Relaxed crystal structures

CaZrSb (P4/nmm), relaxed in r2SCAN+rVV10:
{"group": "P4/nmm", "origin": 2, "cell": {"a": 4.379, "c": 8.279}, "sites": [["Zr", "2a", 0.75, 0.25, 0], ["Ca", "2c", 0.25, 0.25, 0.3446], ["Sb", "2c", 0.25, 0.25, 0.7418]]}

SrZrSb (P4/nmm), relaxed in r2SCAN+rVV10:
{"group": "P4/nmm", "origin": 2, "cell": {"a": 4.474, "c": 8.721}, "sites": [["Zr", "2a", 0.75, 0.25, 0], ["Sr", "2c", 0.25, 0.25, 0.3447], ["Sb", "2c", 0.25, 0.25, 0.7599]]}

CaZrSb (I4/mmm), relaxed in r2SCAN+rVV10:
{"group": "I4/mmm", "cell": {"a": 4.371, "c": 16.689}, "sites": [["Zr", "4c", 0, 0.5, 0], ["Ca", "4e", 0, 0, 0.3265], ["Sb", "4e", 0, 0, 0.1293]]}

NaNbSb (P4/nmm), relaxed in r2SCAN+rVV10:
{"group": "P4/nmm", "origin": 2, "cell": {"a": 4.171, "c": 8.085}, "sites": [["Nb", "2a", 0.75, 0.25, 0], ["Na", "2c", 0.25, 0.25, 0.3575], ["Sb", "2c", 0.25, 0.25, 0.758]]}

YAlSb (P4/nmm), relaxed in r2SCAN:
{"group": "P4/nmm", "origin": 2, "cell": {"a": 4.239, "c": 8.385}, "sites": [["Al", "2a", 0.75, 0.25, 0], ["Y", "2c", 0.25, 0.25, 0.3116], ["Sb", "2c", 0.25, 0.25, 0.6848]]}

YTiSb (P4/nmm), relaxed in r2SCAN+rVV10:
{"group": "P4/nmm", "origin": 2, "cell": {"a": 4.176, "c": 7.977}, "sites": [["Ti", "2a", 0.75, 0.25, 0], ["Y", "2c", 0.25, 0.25, 0.3537], ["Sb", "2c", 0.25, 0.25, 0.7509]]}

MgZrSb (P4/nmm), relaxed in r2SCAN:
{"group": "P4/nmm", "origin": 2, "cell": {"a": 4.344, "c": 7.407}, "sites": [["Zr", "2a", 0.75, 0.25, 0], ["Mg", "2c", 0.25, 0.25, 0.3237], ["Sb", "2c", 0.25, 0.25, 0.7126]]}

MgZrSb (P4/nmm), relaxed in r2SCAN+rVV10:
{"group": "P4/nmm", "origin": 2, "cell": {"a": 4.327, "c": 7.39}, "sites": [["Zr", "2a", 0.75, 0.25, 0], ["Mg", "2c", 0.25, 0.25, 0.324], ["Sb", "2c", 0.25, 0.25, 0.7122]]}

ScTiSb (P63/mmc), relaxed in r2SCAN+rVV10:
{"group": "P6_3/mmc", "cell": {"a": 4.922, "c": 5.807}, "sites": [["Sc", "2c", "1/3", "2/3", 0.25], ["Ti", "2a", 0, 0, 0], ["Sb", "2d", "1/3", "2/3", 0.75]]}

Sc3Ti2NiSb3 (P63/mcm), no spin, relaxed in r2SCAN+rVV10:
{"group": "P6_3/mcm", "cell": {"a": 8.409, "c": 5.624}, "sites": [["Ti", "4d", "1/3", "2/3", 0], ["Ni", "2b", 0, 0, 0], ["Sc", "6g", 0.2583, 0, 0.25], ["Sb", "6g", 0.6087, 0, 0.25]]}

ScTiSb (Pnma), relaxed in r2SCAN+rVV10:
{"group": "Pnma", "cell": {"a": 7.249, "b": 3.95, "c": 8.787}, "sites": [["Sc", "4c", 0.0592, 0.25, 0.67], ["Ti", "4c", 0.1216, 0.25, 0.0585], ["Sb", "4c", 0.7397, 0.25, 0.1358]]}

ScTiSb (P-62m), relaxed in r2SCAN+rVV10:
{"group": "P-62m", "cell": {"a": 7.31, "c": 4.081}, "sites": [["Sc", "3g", 0.599, 0, 0.5], ["Ti", "3f", 0.2405, 0, 0], ["Sb", "2c", "1/3", "2/3", 0], ["Sb", "1b", 0, 0, 0.5]]}
